Relaxed structures from a DFT study of W on Al's site in a stack of amorphous Al2O3 between W(110) electrodes with 6.2 more O per nm²

They can include metastable forms and reference structures, such as a clean host or a free molecule. Learned potentials proposed many of the starting structures, and made any amorphous part.

A periodic cell (Al65O113W81), relaxed in r2SCAN:
259
Lattice="10.3903 0 0 -0.9665 10.9352 0 0.2203 -0.4904 27.9733" pbc="T T T"
W 0.63 0.248 0.003
W 0.154 5.719 0.007
W 5.184 6.953 0.043
W 5.026 9.598 0.015
W 3.121 2.215 0.125
W 0.516 2.849 0.062
W 5.641 4.156 0.091
W 2.641 7.628 0.086
W 8.93 10.056 2.146
W 4.582 0.469 2.208
W 1.941 1.159 2.235
W 9.632 1.869 2.184
W 7.011 2.514 2.217
W 4.322 3.225 2.239
W 1.657 3.927 2.195
W 9.393 4.605 2.17
W 6.75 5.254 2.194
W 1.425 6.651 2.205
W 9.184 7.331 2.177
W 6.519 7.986 2.155
W 1.192 9.377 2.189
W 6.252 10.704 2.162
W 4.083 5.943 2.266
W 3.846 8.678 2.26
W 0.687 0.131 4.449
W 8.433 0.815 4.43
W 0.462 2.874 4.44
W 8.173 3.558 4.436
W 0.203 5.613 4.438
W 7.939 6.292 4.429
W -0.032 8.346 4.426
W 7.707 9.017 4.419
W 5.045 9.704 4.433
W 5.759 1.51 4.46
W 3.113 2.181 4.468
W 5.536 4.233 4.476
W 2.877 4.923 4.468
W 5.29 6.969 4.474
W 2.622 7.663 4.478
W 2.378 10.389 4.49
W 9.406 4.578 6.644
W 6.262 10.758 6.615
W 4.572 0.487 6.713
W 9.613 1.846 6.662
W 6.987 2.556 6.718
W 4.307 3.23 6.732
W 1.646 3.878 6.685
W 6.735 5.259 6.699
W 4.067 5.931 6.75
W 1.427 6.61 6.676
W 9.14 7.336 6.665
W 6.47 8.021 6.671
W 3.808 8.663 6.737
W 1.167 9.379 6.732
W 8.895 10.065 6.685
W 1.886 1.158 6.751
W 5.166 9.819 8.744
W 0.081 5.615 8.803
W 7.946 6.312 8.765
W -0.042 8.227 8.793
W 8.389 0.882 8.873
W 5.694 1.548 8.914
W 3.133 2.177 8.85
W 0.353 2.804 8.922
W 2.57 7.685 8.938
W 7.651 9.01 8.911
W 0.603 0.135 9.003
W 8.155 3.664 8.993
W 2.81 4.858 8.96
W 5.297 6.927 8.978
W 5.53 4.289 9.089
W 2.337 10.387 9.084
O 1.902 3.055 10.167
O 9.274 9.404 10.22
O 6.801 0.5 10.266
O 10.07 4.205 10.336
O 7.042 7.383 10.271
O 9.915 1.315 10.429
O 1.911 -0.091 10.527
O 4.186 1.209 10.464
O 7.099 3.774 10.607
O 3.853 7.125 10.551
O 2.525 9.087 10.743
Al 4.265 8.802 10.892
O 2.544 5.101 11.025
W 4.394 5.299 11.315
Al 1.013 4.213 11.582
Al 6.946 -0.058 11.918
Al 1.232 9.643 11.928
Al 8.85 9.622 11.948
O 8.636 -0.079 12.23
Al 7.143 6.938 12.187
O 5.381 9.227 12.178
Al 4.093 1.145 12.266
Al 9.77 1.489 12.331
O 5.338 3.958 12.326
O 5.411 6.631 12.279
O 8.547 7.992 12.289
O 0.765 2.7 12.534
Al 7.286 3.962 12.451
O 8.183 5.541 12.471
O 0.922 7.946 12.536
O 0.602 5.527 12.713
O 8.326 2.509 12.811
Al 9.736 6.752 12.843
O -0.227 10.338 12.845
O 5.773 0.816 12.903
O 2.445 10.548 12.919
O 3.466 2.539 13.169
Al 2.035 6.72 13.304
O 3.147 5.36 13.518
Al 5.168 8.156 13.639
O 3.386 8.092 13.736
Al 1.841 2.566 13.918
Al 4.871 3.53 14.061
O 6.7 7.384 14.092
O 9.935 1.107 14.207
O 6.694 3.972 14.233
Al 2.576 9.524 14.418
Al 8.519 2.057 14.569
O 9.462 7.263 14.578
Al 5.809 0.356 14.662
Al 0.796 -0.129 14.763
O 5.446 9.577 14.811
O 2.078 1.124 14.9
O 0.961 9.292 15.037
O 1.668 6.651 15.144
O 4.935 1.934 15.17
O 1.497 3.744 15.205
Al 2.641 5.149 15.307
O 7.234 1.184 15.418
Al 7.886 7.38 15.352
O 8.965 3.512 15.473
O 4.243 4.381 15.504
O 3.356 10.591 15.594
Al 7.509 4.479 15.701
Al 0.397 7.723 15.659
Al 3.419 1.145 16.061
Al 0.108 3.639 16.361
O 7.958 5.993 16.416
O 7.447 8.706 16.455
Al 5.735 9.132 16.529
O -0.716 10.541 16.46
Al 6.183 2.048 16.67
O 6.396 3.771 16.815
O 4.535 8.024 17.136
Al 4.7 4.226 17.207
O 2.839 5.285 17.249
O -0.54 7.821 17.196
O 0.159 5.143 17.261
O 0.114 2.319 17.401
Al 8.836 9.308 17.413
O 2.453 0.772 17.548
O 4.464 2.275 17.499
Al 0.552 0.76 17.898
O 5.417 10.216 17.921
Al 9.125 6.136 17.98
Al 3.766 6.71 18.046
O 7.165 1.706 18.065
O 5.219 5.618 18.217
O 2.446 8.294 18.375
O 8.298 10.585 18.481
Al 1.481 5.276 18.564
Al 3.938 9.327 18.584
Al 3.59 1.318 18.75
O 8.244 4.605 18.765
Al 7.674 0.246 18.919
O 7.847 6.988 19.116
Al 7.706 2.977 19.187
Al 6.656 5.423 19.285
O 0.248 6.441 19.312
Al 1.03 8.078 19.427
O 4.214 -0.119 19.606
O 2.936 6.08 19.55
O -0.043 9.382 19.624
O 0.982 1.111 19.72
O 6.089 3.614 19.737
O 0.955 4.1 19.805
O 3.351 2.577 19.942
O 4.605 8.297 19.934
O 8.486 1.703 20.088
Al 1.601 2.604 20.384
O 6.207 10.571 20.597
Al 0.884 -0.3 20.807
Al -0.155 5.234 20.848
Al 3.377 7.236 20.782
Al 7.88 7.171 20.893
Al 4.848 3.183 20.95
O 6.498 6.015 21.017
O 1.809 8.021 21.085
Al 5.532 9.075 21.275
Al 4.027 0.065 21.429
Al 8.35 0.692 21.482
O 9.092 4.11 21.513
O 9.473 6.825 21.537
O 3.947 4.528 21.789
O 9.826 -0.255 21.869
O 2.273 0.177 21.91
O 4.846 1.605 21.87
O 7.179 8.501 21.877
O 1.169 5.587 22.031
O 4.028 9.67 22.145
O 1.667 2.764 22.158
O 6.184 3.752 22.343
O 4.355 7.136 22.266
Al 5.391 5.543 22.382
Al 0.724 7.337 22.361
Al 2.33 4.389 22.498
Al 7.936 3.499 22.562
O 7.613 1.722 22.703
Al 8.484 9.168 23.11
O -0.113 8.677 23.202
Al 5.898 2.041 23.278
Al 1.521 1.326 23.376
Al 3.625 8.425 23.492
O 2.142 7.275 23.753
O 5.906 5.854 24.071
O 0.013 2.148 24.216
O 2.564 4.541 24.244
O 7.579 10.428 24.166
O 5.703 0.517 24.267
O 3.075 1.646 24.269
O 8.023 3.811 24.33
O 8.121 7.794 24.349
O 5.28 8.657 24.37
O 2.543 9.672 24.398
O 0.942 -0.072 24.462
O 5.269 3.143 24.633
O -0.111 5.336 24.668
Al 0.788 9.247 24.738
Al 5.938 10.288 24.827
Al 4.061 0.315 24.904
Al 9.707 3.626 24.924
Al 1.576 6.018 24.911
Al 6.481 7.337 24.9
Al 3.527 3.239 24.981
Al 9.757 0.575 25.097
Al 6.48 4.483 25.198
Al 9.191 6.697 25.342
O 0.364 7.602 25.583
O 7.657 5.83 25.875
O 8.651 1.564 26.19
O 5.128 4.882 26.545
O 6.85 -0.359 26.61
O 2.754 3.016 26.551
O 2.138 5.743 26.605
O 6.305 7.904 26.643
O 1.017 9.661 26.641
O 8.755 10.184 26.564
O 4.231 0.49 26.657
O 10.15 3.598 26.683
W 0.197 7.856 27.731
W 8.325 2.926 27.841
W 8.602 0.349 27.873
W 3.18 4.462 27.94
W 8.19 5.77 27.898
W 8.075 8.422 27.932
W 5.917 0.999 27.965
W 2.62 9.765 27.968

A periodic cell (Al65O113W81), relaxed in r2SCAN:
259
Lattice="10.3903 0 0 -0.9665 10.9352 0 0.2203 -0.4904 27.9733" pbc="T T T"
W 0.58 2.858 0.035
W 5.232 6.955 0.037
W 5.066 9.602 0.003
W 3.179 2.218 0.122
W 5.688 4.155 0.087
W 2.688 7.634 0.07
W 6.579 7.991 2.14
W 8.99 10.059 2.132
W 4.643 0.473 2.198
W 2.001 1.162 2.219
W 9.692 1.872 2.178
W 7.073 2.516 2.205
W 4.382 3.225 2.229
W 1.717 3.93 2.183
W 9.456 4.602 2.156
W 6.812 5.253 2.182
W 1.485 6.65 2.188
W 9.242 7.332 2.165
W 3.903 8.683 2.248
W 1.251 9.381 2.173
W 6.313 10.706 2.156
W 4.144 5.946 2.254
W 0.764 0.143 4.436
W 8.513 0.828 4.417
W 0.543 2.874 4.431
W 8.254 3.564 4.434
W 0.279 5.616 4.433
W 8.022 6.299 4.405
W 0.05 8.359 4.41
W 7.783 9.028 4.414
W 5.129 9.706 4.423
W 5.84 1.513 4.454
W 3.18 2.19 4.457
W 5.613 4.237 4.463
W 2.947 4.925 4.455
W 5.366 6.972 4.452
W 2.692 7.674 4.459
W 2.456 10.405 4.471
W 9.512 4.572 6.639
W 9.255 7.327 6.65
W 6.564 8.027 6.645
W 6.319 10.757 6.637
W 4.653 0.487 6.692
W 9.702 1.848 6.681
W 7.079 2.546 6.713
W 4.406 3.216 6.718
W 1.726 3.9 6.695
W 6.806 5.264 6.687
W 4.148 5.961 6.706
W 1.519 6.614 6.676
W 3.884 8.69 6.696
W 1.251 9.394 6.709
W 8.977 10.081 6.651
W 1.983 1.165 6.754
W 8.113 6.296 8.696
W 0.05 8.263 8.758
W 5.227 9.83 8.77
W 8.519 0.816 8.898
W 3.251 2.206 8.855
W 0.474 2.789 8.939
W 8.29 3.689 8.909
W 5.649 4.297 8.923
W 5.314 7.06 8.907
W 2.711 7.718 8.894
W 7.79 9.093 8.855
W 0.688 0.124 8.998
W 5.855 1.625 9.035
W 2.891 4.849 8.96
W 0.29 5.699 8.951
W 2.488 10.438 9.066
O 7.15 7.461 10.051
O 2.071 3.213 10.192
O 6.867 0.365 10.296
O 6.877 3.227 10.312
O 9.966 4.093 10.283
O 9.366 9.3 10.263
O 4.286 1.246 10.45
O 9.971 1.275 10.413
O 2.021 -0.007 10.451
O 5.634 5.585 10.486
O 1.727 5.573 10.574
O 2.617 9.143 10.706
Al 4.229 8.497 11.002
W 3.804 5.964 11.226
Al 0.827 4.288 11.626
Al 6.845 6.637 11.653
Al 1.286 9.853 11.895
Al 6.966 -0.194 11.981
Al 8.913 9.349 12.016
O 7.877 5.294 12.243
O 5.339 9.137 12.193
O 7.707 10.641 12.208
Al 4.323 1.524 12.272
O 5.349 3.118 12.321
O 8.185 7.774 12.323
Al 9.803 1.246 12.357
Al 7.061 3.617 12.365
O 0.814 8.203 12.425
O 0.621 2.722 12.531
O 5.268 6.708 12.497
O 0.294 5.607 12.742
O -0.292 10.503 12.743
O 8.261 2.33 12.777
O 2.869 5.56 12.818
O 3.406 -0.199 12.926
Al 9.172 6.419 12.949
O 5.824 0.69 12.953
Al 1.761 6.929 13.202
O 3.267 2.664 13.251
O 3.247 8.146 13.8
Al 5.078 8.094 13.754
Al 1.678 2.532 13.925
Al 4.787 3.487 14.021
O 6.556 4.076 14.15
O 9.861 1.059 14.281
Al 2.479 9.638 14.366
Al 8.438 2.018 14.549
O 9.213 7.21 14.596
Al 5.751 0.344 14.687
O 5.413 9.62 14.818
Al 0.721 -0.128 14.852
O 6.158 7.248 14.872
O 1.97 1.137 14.952
O 1.509 6.61 15.03
O 0.836 9.278 14.967
O 4.845 1.961 15.15
O 1.319 3.755 15.192
O 4.018 4.523 15.324
O 7.147 1.232 15.45
O 8.84 3.533 15.398
Al 2.36 5.147 15.511
Al 7.386 4.523 15.623
Al 7.707 7.348 15.567
Al 0.242 7.717 15.595
O 3.264 10.616 15.625
Al 3.341 1.18 16.062
Al -0.065 3.622 16.366
O 7.97 5.909 16.511
Al 5.718 9.014 16.472
O 7.464 8.732 16.623
O -0.714 10.502 16.552
Al 6.087 2.09 16.662
O 6.252 3.822 16.717
Al 4.582 4.316 17.077
O -0.545 7.778 17.203
O 4.437 8.047 17.171
O 0.149 5.108 17.277
O 2.777 5.279 17.285
O -0.077 2.301 17.39
O 4.353 2.357 17.454
O 2.368 0.849 17.566
Al 8.868 9.29 17.577
Al 0.459 0.785 17.925
O 5.388 10.189 17.869
Al 9.094 6.094 18.009
O 7.032 1.734 18.083
Al 3.72 6.747 18.106
O 5.152 5.629 18.185
O 2.385 8.278 18.396
O 9.219 -0.291 18.525
Al 3.901 9.332 18.527
Al 1.434 5.253 18.621
Al 3.551 1.357 18.731
O 8.192 4.587 18.795
Al 7.583 0.235 18.864
O 7.82 6.982 19.125
Al 7.63 2.973 19.205
Al 6.591 5.417 19.268
O 0.193 6.412 19.332
Al 0.96 8.062 19.41
O -0.15 9.36 19.547
O 4.178 -0.101 19.563
O 2.882 6.066 19.58
O 0.914 1.115 19.732
O 6.024 3.633 19.739
O 0.906 4.074 19.834
O 4.543 8.285 19.91
O 3.307 2.575 19.957
O 8.423 1.726 20.095
Al 1.564 2.583 20.41
O 6.152 10.565 20.563
Al 0.824 -0.322 20.773
Al 3.313 7.258 20.791
Al -0.196 5.223 20.879
Al 7.834 7.154 20.9
Al 4.806 3.178 20.953
O 6.448 6.01 21.006
O 1.733 8.036 21.071
Al 5.49 9.067 21.24
Al 3.992 0.06 21.393
Al 8.302 0.674 21.448
O 9.079 4.099 21.559
O 9.43 6.818 21.553
O 9.777 -0.284 21.843
O 3.92 4.519 21.803
O 2.23 0.162 21.869
O 4.812 1.593 21.863
O 7.131 8.494 21.868
O 1.147 5.59 22.032
O 3.987 9.659 22.117
O 1.65 2.76 22.174
O 6.163 3.736 22.345
O 4.313 7.131 22.259
Al 5.36 5.536 22.379
Al 0.687 7.334 22.368
Al 2.304 4.389 22.505
Al 7.911 3.465 22.572
O 7.584 1.691 22.7
Al 8.455 9.16 23.096
O -0.138 8.68 23.2
Al 5.87 2.025 23.268
Al 1.509 1.317 23.367
Al 3.611 8.426 23.484
O 2.121 7.278 23.742
O 5.894 5.849 24.065
O 0.004 2.14 24.205
O 2.546 4.535 24.25
O 7.579 10.417 24.17
O 5.694 0.502 24.256
O 3.064 1.634 24.263
O 8.012 3.788 24.336
O 8.11 7.782 24.331
O 5.267 8.653 24.363
O 2.534 9.67 24.384
O 0.943 -0.075 24.451
O 5.252 3.133 24.634
O -0.116 5.337 24.659
Al 0.783 9.244 24.727
Al 5.935 10.282 24.818
Al 4.056 0.307 24.898
Al 9.705 3.621 24.915
Al 1.57 6.023 24.911
Al 6.472 7.335 24.887
Al 3.509 3.227 24.976
Al 9.76 0.568 25.086
Al 6.476 4.475 25.188
Al 9.187 6.699 25.331
O 0.368 7.601 25.573
O 7.665 5.819 25.869
O 8.68 1.567 26.189
O 5.147 4.875 26.547
O 6.886 -0.358 26.599
O 4.265 0.489 26.646
O 2.746 3.002 26.558
O 2.175 5.749 26.595
O 6.339 7.91 26.63
O 1.049 9.661 26.628
O 8.791 10.186 26.558
O 10.192 3.601 26.667
W 0.239 7.857 27.72
W 8.378 2.929 27.837
W 8.647 0.352 27.868
W 3.235 4.468 27.927
W 8.232 5.766 27.885
W 8.119 8.424 27.921
W 0.898 -0.235 27.966
W 5.967 0.998 27.957
W 0.417 5.234 27.968
W 2.664 9.764 27.951

A periodic cell (Al65O113W81), relaxed in r2SCAN:
259
Lattice="10.3903 0 0 -0.9665 10.9352 0 0.2203 -0.4904 27.9733" pbc="T T T"
W 0.632 0.206 0.011
W 5.693 1.443 0.003
W 0.163 5.673 0.018
W 5.029 9.56 0.021
W 2.405 10.211 -0.002
W 3.121 2.181 0.124
W 0.505 2.802 0.087
W 5.644 4.115 0.099
W 5.193 6.912 0.053
W 2.646 7.588 0.091
W 4.586 0.418 2.212
W 1.943 1.104 2.242
W 9.634 1.818 2.192
W 7.014 2.463 2.227
W 4.323 3.171 2.245
W 1.666 3.877 2.208
W 9.394 4.554 2.182
W 6.753 5.202 2.204
W 1.432 6.6 2.215
W 9.189 7.277 2.185
W 6.524 7.933 2.163
W 1.201 9.324 2.189
W 8.937 10.002 2.151
W 6.255 10.653 2.172
W 4.09 5.893 2.276
W 3.855 8.625 2.27
W 0.697 0.078 4.438
W 8.442 0.757 4.444
W 8.181 3.507 4.446
W 0.217 5.558 4.442
W 7.948 6.233 4.437
W -0.023 8.29 4.441
W 7.708 8.959 4.42
W 5.053 9.637 4.447
W 5.768 1.447 4.471
W 3.124 2.117 4.471
W 0.464 2.82 4.454
W 5.543 4.172 4.494
W 2.886 4.857 4.48
W 5.297 6.901 4.491
W 2.632 7.599 4.488
W 2.387 10.319 4.491
W 9.174 7.272 6.64
W 6.26 10.681 6.638
W 4.577 0.391 6.715
W 1.898 1.073 6.738
W 9.615 1.796 6.672
W 6.993 2.486 6.715
W 1.656 3.818 6.692
W 9.404 4.536 6.677
W 6.747 5.212 6.74
W 1.449 6.539 6.696
W 6.498 7.928 6.676
W 1.194 9.303 6.738
W 8.913 10.01 6.689
W 4.299 3.147 6.758
W 4.071 5.846 6.765
W 3.832 8.579 6.756
W 3.066 2.052 8.827
W 0.08 5.595 8.788
W -0.034 8.175 8.808
W 7.774 9.005 8.771
W 5.222 9.674 8.8
W 8.409 0.871 8.887
W 5.71 1.39 8.865
W 0.377 2.764 8.929
W 7.921 6.321 8.889
W 0.677 0.111 9.012
W 8.152 3.594 9.005
W 5.589 4.115 9.032
W 2.626 7.604 8.958
W 2.849 4.798 9.068
W 5.208 6.808 9.057
W 2.404 10.254 9.119
O 1.922 3.132 10.137
O 6.788 0.38 10.241
O 9.275 9.373 10.214
O 9.987 4.147 10.325
O 4.192 1.117 10.428
O 10 1.282 10.424
O 4.184 3.833 10.464
O 6.894 6.755 10.477
O 1.008 10.682 10.523
O 7.041 3.791 10.619
O 2.683 8.884 10.854
O 2.175 5.401 10.994
Al 4.425 8.418 11.031
W 4.071 5.479 11.405
Al 0.832 4.316 11.642
Al 6.929 0.035 11.941
Al 1.261 9.625 11.943
Al 8.807 9.617 11.936
O 8.626 -0.039 12.204
Al 4.1 1.185 12.225
O 5.043 7.097 12.225
O 5.262 9.422 12.248
Al 9.803 1.47 12.337
Al 6.904 6.886 12.311
O 8.306 8.025 12.295
Al 7.287 4.006 12.431
O 0.789 2.745 12.527
O 5.446 4.527 12.522
O 0.743 7.996 12.505
O 8.378 2.562 12.704
O 8.086 5.59 12.671
O 0.416 5.578 12.823
O -0.269 10.406 12.816
O 5.779 0.983 12.91
Al 9.534 6.802 12.876
O 2.409 10.635 12.925
O 3.55 2.656 13.1
O 3.077 5.587 13.334
Al 1.842 6.845 13.309
Al 5.034 8.325 13.702
O 3.249 8.223 13.844
Al 1.915 2.637 13.864
Al 4.962 3.574 14.036
O 9.859 1.17 14.211
O 6.484 7.338 14.152
O 6.813 3.716 14.256
Al 8.426 2.181 14.499
Al 2.498 9.674 14.469
O 9.344 7.413 14.583
Al 0.726 -0.036 14.748
Al 5.781 0.463 14.669
O 5.419 9.687 14.848
O 2.063 1.2 14.87
O 0.885 9.371 15.029
O 1.57 3.828 15.143
O 1.568 6.696 15.127
O 4.889 2.034 15.174
Al 2.647 5.27 15.254
O 7.205 1.25 15.44
O 4.287 4.567 15.37
Al 7.761 7.421 15.352
O 9.013 3.562 15.468
O 4.297 -0.233 15.621
Al 7.543 4.49 15.697
Al 0.314 7.804 15.653
Al 3.385 1.25 16.074
Al 0.164 3.696 16.315
O 7.944 6.027 16.391
O 7.398 8.755 16.462
O -0.753 10.614 16.459
Al 5.701 9.224 16.552
Al 6.155 2.123 16.683
O 6.358 3.849 16.782
Al 4.667 4.348 17.123
O 4.503 8.104 17.131
O 0.174 5.196 17.235
O 2.867 5.339 17.195
O -0.571 7.88 17.21
O 0.229 2.402 17.385
Al 8.799 9.368 17.402
O 4.41 2.371 17.479
O 2.448 0.798 17.551
Al 0.552 0.817 17.894
O 5.384 10.284 17.947
Al 9.12 6.175 17.97
Al 3.759 6.782 18.046
O 7.133 1.775 18.081
O 5.214 5.69 18.191
O 2.425 8.327 18.383
O 9.236 -0.298 18.481
Al 1.477 5.306 18.55
Al 3.906 9.381 18.596
Al 3.581 1.371 18.746
O 8.231 4.638 18.736
Al 7.649 0.304 18.931
O 7.836 7.017 19.11
Al 7.694 3.026 19.219
Al 6.64 5.463 19.267
O 0.233 6.464 19.302
Al 1.005 8.104 19.431
O 2.924 6.099 19.525
O 4.194 -0.075 19.606
O -0.062 9.409 19.636
O 0.96 1.144 19.722
O 6.075 3.666 19.74
O 0.948 4.13 19.795
O 4.581 8.321 19.924
O 3.34 2.608 19.953
O 8.461 1.725 20.095
Al 1.589 2.635 20.385
O 7.161 -0.346 20.603
Al 0.871 -0.27 20.808
Al -0.167 5.254 20.838
Al 3.363 7.247 20.776
Al 7.871 7.193 20.888
Al 4.841 3.212 20.953
O 6.486 6.044 21.008
O 1.796 8.025 21.083
Al 5.518 9.088 21.275
Al 4.016 0.091 21.431
Al 8.342 0.7 21.487
O 9.059 4.127 21.473
O 9.463 6.84 21.533
O 3.937 4.557 21.79
O 9.82 -0.238 21.876
O 2.261 0.196 21.91
O 4.842 1.627 21.867
O 7.17 8.518 21.879
O 1.152 5.593 22.03
O 4.012 9.687 22.142
O 1.653 2.781 22.16
O 6.18 3.772 22.338
O 4.354 7.158 22.254
Al 5.39 5.561 22.378
Al 0.717 7.343 22.366
Al 2.32 4.403 22.504
Al 7.931 3.513 22.557
O 7.608 1.735 22.703
Al 8.479 9.166 23.117
O -0.119 8.677 23.214
Al 5.896 2.045 23.276
Al 1.515 1.328 23.38
Al 3.618 8.432 23.489
O 2.142 7.27 23.75
O 5.901 5.858 24.073
O 0.007 2.138 24.22
O 2.565 4.543 24.247
O 7.579 10.424 24.171
O 5.703 0.519 24.267
O 3.079 1.645 24.259
O 8.025 3.807 24.325
O 8.118 7.783 24.355
O 5.276 8.66 24.369
O 2.538 9.67 24.398
O 0.949 -0.075 24.474
O 5.275 3.144 24.625
O -0.112 5.319 24.676
Al 0.787 9.239 24.752
Al 5.936 10.289 24.83
Al 4.059 0.313 24.904
Al 9.705 3.613 24.935
Al 1.57 6.02 24.923
Al 6.472 7.341 24.898
Al 3.534 3.24 24.971
Al 9.76 0.56 25.107
Al 6.481 4.481 25.195
Al 9.189 6.683 25.351
O 0.374 7.575 25.583
O 7.667 5.802 25.883
O 8.645 1.531 26.2
O 2.791 2.992 26.543
O 6.85 -0.395 26.615
O 5.145 4.85 26.553
O 2.143 5.711 26.61
O 6.305 7.867 26.647
O 1.022 9.634 26.645
O 8.759 10.151 26.567
O 4.233 0.46 26.659
O 10.154 3.558 26.693
W 0.201 7.809 27.747
W 8.603 0.305 27.882
W 8.323 2.886 27.854
W 3.179 4.418 27.946
W 8.193 5.719 27.905
W 8.078 8.376 27.939
